Relaxed structures from a DFT study of octafluorocyclobutane adsorbed on amorphous SiO2 with 4.1 OH per nm²

They can include metastable forms and reference structures, such as a clean host or a free molecule. Learned potentials proposed many of the starting structures, and made any amorphous part.

A slab (C4F8H12O60Si29), relaxed in r2SCAN+rVV10 with the first 34 atoms held:
113
Lattice="12.0481 0 0 -0.1842 12.0409 0 0 0 32" pbc="T T F"
H 6.495 8.504 5
H 1.397 2.37 5.221
H 5.891 4.253 5.189
H 11.44 11.547 5.236
O 0.269 11.591 5.618
O 0.771 2.226 5.933
O 8.161 3.645 6.092
H 10.633 4.226 6.212
Si 6.606 3.958 6.436
Si 6.571 8.685 6.449
Si 0.771 0.764 6.654
O 7.192 10.182 6.744
H 2.94 4.14 6.884
Si 9.444 3.98 7.027
O 5.941 2.668 7.147
O 7.549 7.546 7.092
O 5.076 8.57 7.086
O 2.237 0.405 7.21
O 6.488 5.182 7.481
O 9.145 0.083 7.704
O 11.695 0.874 7.784
O 9.067 5.368 7.81
O 3.884 10.753 7.875
O 9.703 2.679 7.951
Si 7.654 6.183 7.968
Si 7.948 10.878 8
Si 3.326 0.06 8.346
Si 10.2 1.178 8.301
Si 4.285 9.267 8.312
O 8.806 9.659 8.647
O 2.967 8.441 8.835
O 6.863 11.426 9.101
O 5.329 9.28 9.562
O 2.308 11.819 9.685
Si 3.011 4.291 8.328
O 2.992 5.886 8.465
O 4.471 1.165 8.661
Si 5.365 2.516 8.668
O 4.382 3.748 8.988
O 1.802 3.572 9.138
O 7.327 6.419 9.536
Si 2.846 7.02 9.574
O 6.534 2.625 9.802
O 10.358 1.099 9.903
Si 9.199 9.477 10.216
O 1.403 6.796 10.29
O 10.68 10.011 10.508
O 11.737 3.278 10.566
O 4.138 7.022 10.568
Si 1.306 3.306 10.659
O 9.008 7.962 10.713
Si 7.106 11.492 10.704
O 9.047 3.18 10.783
Si 10.457 2.363 10.921
Si 4.966 8.392 10.907
O 7.968 0.862 11.032
Si 7.61 2.435 11.005
Si 7.664 7.081 10.964
Si 2.019 0.277 11.144
O 8.177 10.361 11.105
O 1.96 1.914 11.216
O 0.344 11.782 11.398
O 6.413 7.993 11.486
O 1.73 4.573 11.616
O 5.864 11.326 11.725
Si 1.196 6.114 11.754
Si 11.424 10.578 11.826
O 3.977 9.239 11.855
O 7.952 6.048 12.165
O 2.792 11.607 12.245
O 10.727 1.825 12.412
O 11.744 6.097 12.389
O 0.215 9.308 12.375
O 7.115 2.76 12.51
O 1.975 7.179 12.718
O 10.361 11.226 12.895
Si 3.381 10.268 12.953
Si 1.176 8.454 13.371
H 8.008 10.392 13.436
Si 5.954 11.277 13.377
Si 10.288 0.705 13.482
F 4.141 2.98 13.641
Si 8.255 6.456 13.724
O 9.72 7.183 13.746
O 8.733 0.961 13.812
O 7.145 10.269 13.849
Si 7.361 1.863 13.87
Si 11.21 6.597 13.863
O 2.281 9.507 13.879
O 4.579 10.668 13.94
O 6.217 0.728 13.951
F 0.823 3.214 14.002
F 2.01 1.367 14.104
H 7.037 8.33 14.131
F 3.007 4.723 14.346
O 7.127 7.394 14.365
O 0.165 7.755 14.435
C 3.233 3.406 14.508
C 1.881 2.611 14.565
O 8.367 5.101 14.619
O 11.22 0.946 14.789
H 9.27 4.942 14.944
O 11.094 5.347 14.901
H 11.818 4.725 15.014
H 7.537 3.712 15.055
O 7.254 2.782 15.169
H 11.119 0.356 15.538
C 3.46 3.063 16.026
C 1.943 2.662 16.125
F 4.248 1.995 16.178
F 1.187 3.676 16.596
F 1.658 1.54 16.776
F 3.86 4.061 16.806

A slab (C4F8H12O60Si29), relaxed in r2SCAN+rVV10 with the first 34 atoms held:
113
Lattice="12.0481 0 0 -0.1842 12.0409 0 0 0 32" pbc="T T F"
H 6.495 8.504 5
H 1.397 2.37 5.221
H 5.891 4.253 5.189
H 11.44 11.547 5.236
O 0.269 11.591 5.618
O 0.771 2.226 5.933
O 8.161 3.645 6.092
H 10.633 4.226 6.212
Si 6.606 3.958 6.436
Si 6.571 8.685 6.449
Si 0.771 0.764 6.654
O 7.192 10.182 6.744
H 2.94 4.14 6.884
Si 9.444 3.98 7.027
O 5.941 2.668 7.147
O 7.549 7.546 7.092
O 5.076 8.57 7.086
O 2.237 0.405 7.21
O 6.488 5.182 7.481
O 9.145 0.083 7.704
O 11.695 0.874 7.784
O 9.067 5.368 7.81
O 3.884 10.753 7.875
O 9.703 2.679 7.951
Si 7.654 6.183 7.968
Si 7.948 10.878 8
Si 3.326 0.06 8.346
Si 10.2 1.178 8.301
Si 4.285 9.267 8.312
O 8.806 9.659 8.647
O 2.967 8.441 8.835
O 6.863 11.426 9.101
O 5.329 9.28 9.562
O 2.308 11.819 9.685
Si 3.024 4.296 8.327
O 3.041 5.894 8.442
O 4.473 1.162 8.659
Si 5.369 2.512 8.67
O 4.387 3.743 8.991
O 1.81 3.606 9.152
O 7.322 6.422 9.535
Si 2.851 7.014 9.557
O 6.531 2.617 9.81
O 10.355 1.102 9.903
O 1.392 6.762 10.226
Si 9.194 9.475 10.215
O 11.733 3.286 10.546
O 10.675 10.014 10.494
O 4.124 7.027 10.578
Si 1.301 3.318 10.665
O 9.002 7.962 10.717
Si 7.105 11.491 10.705
O 9.04 3.184 10.774
Si 10.453 2.373 10.912
Si 4.957 8.397 10.91
O 7.972 0.858 11.034
Si 7.611 2.431 11.012
Si 7.657 7.082 10.966
Si 2.012 0.289 11.14
O 8.171 10.355 11.105
O 1.955 1.924 11.212
O 0.332 11.8 11.372
O 6.401 7.985 11.496
O 1.694 4.584 11.639
Si 1.162 6.131 11.707
O 5.864 11.325 11.728
O 3.968 9.261 11.844
Si 11.415 10.597 11.806
O 7.952 6.042 12.16
O 11.705 6.141 12.327
O 2.766 11.628 12.266
O 10.725 1.848 12.406
O 0.203 9.337 12.368
O 7.131 2.749 12.523
O 1.941 7.216 12.64
O 10.355 11.241 12.875
Si 3.371 10.28 12.951
Si 1.165 8.47 13.344
Si 5.954 11.268 13.38
Si 10.305 0.717 13.472
H 8.003 10.375 13.466
Si 8.269 6.404 13.724
O 8.751 0.951 13.823
F 5.565 4.858 13.804
Si 11.215 6.597 13.829
O 9.716 7.163 13.761
Si 7.378 1.849 13.881
F 4.267 6.618 13.925
O 2.277 9.504 13.872
O 7.13 10.243 13.853
O 4.572 10.671 13.938
O 6.23 0.717 13.957
F 3.384 3.352 14.011
H 7.016 8.237 14.174
O 7.13 7.305 14.413
O 0.169 7.75 14.409
C 4.581 5.456 14.488
O 8.432 5.029 14.576
F 2.178 5.072 14.646
O 11.27 0.961 14.749
C 3.385 4.462 14.738
O 11.158 5.31 14.828
H 9.341 4.872 14.883
H 11.948 4.79 14.994
H 7.569 3.677 15.086
O 7.28 2.749 15.192
H 11.184 0.392 15.515
C 4.845 5.501 16.038
C 3.833 4.312 16.234
F 6.088 5.263 16.439
F 4.439 3.148 16.468
F 4.387 6.637 16.579
F 2.868 4.521 17.135

A slab (C4F8H12O60Si29), relaxed in r2SCAN+rVV10 with the first 34 atoms held:
113
Lattice="12.0481 0 0 -0.1842 12.0409 0 0 0 32" pbc="T T F"
H 6.495 8.504 5
H 1.397 2.37 5.221
H 5.891 4.253 5.189
H 11.44 11.547 5.236
O 0.269 11.591 5.618
O 0.771 2.226 5.933
O 8.161 3.645 6.092
H 10.633 4.226 6.212
Si 6.606 3.958 6.436
Si 6.571 8.685 6.449
Si 0.771 0.764 6.654
O 7.192 10.182 6.744
H 2.94 4.14 6.884
Si 9.444 3.98 7.027
O 5.941 2.668 7.147
O 7.549 7.546 7.092
O 5.076 8.57 7.086
O 2.237 0.405 7.21
O 6.488 5.182 7.481
O 9.145 0.083 7.704
O 11.695 0.874 7.784
O 9.067 5.368 7.81
O 3.884 10.753 7.875
O 9.703 2.679 7.951
Si 7.654 6.183 7.968
Si 7.948 10.878 8
Si 3.326 0.06 8.346
Si 10.2 1.178 8.301
Si 4.285 9.267 8.312
O 8.806 9.659 8.647
O 2.967 8.441 8.835
O 6.863 11.426 9.101
O 5.329 9.28 9.562
O 2.308 11.819 9.685
Si 3.017 4.299 8.328
O 3.018 5.895 8.455
O 4.472 1.163 8.659
Si 5.366 2.514 8.668
O 4.383 3.745 8.989
O 1.802 3.608 9.152
O 7.32 6.424 9.534
Si 2.852 7.019 9.57
O 6.534 2.622 9.803
O 10.35 1.097 9.904
Si 9.198 9.476 10.216
O 1.406 6.785 10.274
O 10.678 10.011 10.509
O 11.732 3.278 10.553
O 4.135 7.027 10.576
Si 1.301 3.315 10.666
O 9.001 7.962 10.716
Si 7.103 11.489 10.704
O 9.043 3.176 10.785
Si 10.456 2.363 10.919
Si 4.958 8.402 10.911
O 7.955 0.86 11.049
Si 7.606 2.436 11.01
Si 7.654 7.085 10.964
Si 2.015 0.284 11.142
O 8.179 10.362 11.105
O 1.961 1.918 11.195
O 0.339 11.79 11.389
O 6.406 8.001 11.491
O 1.695 4.576 11.647
Si 1.175 6.124 11.742
O 5.857 11.302 11.716
O 3.958 9.254 11.846
Si 11.418 10.589 11.825
O 7.933 6.044 12.16
O 2.775 11.627 12.265
O 10.738 1.834 12.412
O 11.711 6.139 12.351
O 0.209 9.323 12.379
O 7.112 2.771 12.513
O 1.956 7.179 12.713
O 10.356 11.245 12.891
Si 3.368 10.275 12.956
Si 1.163 8.458 13.37
H 8.005 10.362 13.422
Si 5.955 11.258 13.366
Si 10.292 0.722 13.487
Si 8.232 6.44 13.722
O 9.692 7.178 13.745
O 8.744 0.994 13.833
Si 11.187 6.605 13.839
O 7.144 10.25 13.844
O 6.233 0.711 13.924
Si 7.354 1.866 13.868
F 1.32 2.547 13.868
O 2.276 9.502 13.881
O 4.577 10.662 13.937
F 3.988 2.562 14.024
H 7.014 8.306 14.14
O 7.102 7.369 14.372
O 0.145 7.754 14.426
O 8.351 5.078 14.606
O 11.226 0.949 14.795
O 11.086 5.327 14.844
H 9.257 4.908 14.915
F 2.115 0.263 15.115
C 1.841 2.655 15.081
H 7.481 3.701 15.074
H 11.851 4.791 15.069
O 7.199 2.77 15.175
C 3.383 2.94 15.156
F 3.735 4.18 15.481
H 10.976 0.514 15.612
F 1.139 3.569 15.799
C 2.06 1.342 15.906
F 4.478 0.971 16.19
C 3.497 1.854 16.287
F 1.224 1.129 16.922
F 3.496 2.426 17.502

A slab (C4F8H12O60Si29), relaxed in r2SCAN+rVV10 with the first 34 atoms held:
113
Lattice="12.0481 0 0 -0.1842 12.0409 0 0 0 32" pbc="T T F"
H 6.495 8.504 5
H 1.397 2.37 5.221
H 5.891 4.253 5.189
H 11.44 11.547 5.236
O 0.269 11.591 5.618
O 0.771 2.226 5.933
O 8.161 3.645 6.092
H 10.633 4.226 6.212
Si 6.606 3.958 6.436
Si 6.571 8.685 6.449
Si 0.771 0.764 6.654
O 7.192 10.182 6.744
H 2.94 4.14 6.884
Si 9.444 3.98 7.027
O 5.941 2.668 7.147
O 7.549 7.546 7.092
O 5.076 8.57 7.086
O 2.237 0.405 7.21
O 6.488 5.182 7.481
O 9.145 0.083 7.704
O 11.695 0.874 7.784
O 9.067 5.368 7.81
O 3.884 10.753 7.875
O 9.703 2.679 7.951
Si 7.654 6.183 7.968
Si 7.948 10.878 8
Si 3.326 0.06 8.346
Si 10.2 1.178 8.301
Si 4.285 9.267 8.312
O 8.806 9.659 8.647
O 2.967 8.441 8.835
O 6.863 11.426 9.101
O 5.329 9.28 9.562
O 2.308 11.819 9.685
Si 3.014 4.295 8.33
O 3.01 5.891 8.463
O 4.472 1.164 8.66
Si 5.367 2.515 8.671
O 4.383 3.746 8.988
O 1.803 3.597 9.155
O 7.312 6.43 9.531
Si 2.856 7.021 9.574
O 6.527 2.625 9.817
O 10.351 1.096 9.902
Si 9.198 9.472 10.213
O 1.416 6.795 10.29
O 10.684 9.999 10.481
O 11.728 3.278 10.557
O 4.138 7.029 10.58
Si 1.297 3.312 10.669
O 8.998 7.96 10.718
Si 7.107 11.485 10.706
O 9.04 3.176 10.788
Si 10.451 2.36 10.919
Si 4.958 8.406 10.914
O 7.962 0.857 11.031
Si 7.606 2.429 11.019
Si 7.648 7.086 10.962
Si 2.014 0.288 11.139
O 8.184 10.36 11.105
O 1.955 1.921 11.215
O 0.334 11.795 11.36
O 6.403 7.999 11.502
O 1.694 4.572 11.647
Si 1.185 6.12 11.75
O 5.869 11.304 11.73
O 3.95 9.26 11.839
Si 11.441 10.571 11.786
O 7.93 6.03 12.144
O 11.717 6.146 12.341
O 0.266 9.309 12.296
O 2.767 11.633 12.268
O 10.729 1.817 12.406
O 7.131 2.734 12.536
O 1.966 7.162 12.742
O 10.39 11.198 12.876
Si 3.364 10.282 12.952
Si 1.171 8.468 13.349
Si 5.958 11.244 13.383
Si 10.317 0.675 13.466
H 7.999 10.338 13.475
Si 8.263 6.376 13.706
O 9.694 7.16 13.739
O 8.757 0.899 13.799
Si 11.2 6.621 13.826
Si 7.396 1.815 13.88
F 4.798 5.395 13.88
O 2.266 9.518 13.878
O 7.122 10.206 13.856
O 4.57 10.657 13.938
O 6.241 0.691 13.961
H 6.997 8.192 14.171
O 7.126 7.263 14.416
F 4.349 7.469 14.449
O 0.11 7.815 14.39
O 8.451 4.989 14.53
O 11.268 0.93 14.75
F 2.264 4.85 14.715
H 9.359 4.851 14.849
O 11.165 5.345 14.845
H 11.941 4.788 14.944
C 4.354 6.202 14.852
H 7.59 3.64 15.083
O 7.328 2.707 15.2
H 11.207 0.343 15.505
C 2.999 5.692 15.462
F 2.232 6.711 15.875
F 6.19 5.246 16.228
C 5.041 5.908 16.24
F 3.994 3.75 16.465
C 3.787 5.059 16.653
F 5.146 7.022 16.976
F 3.288 5.279 17.868
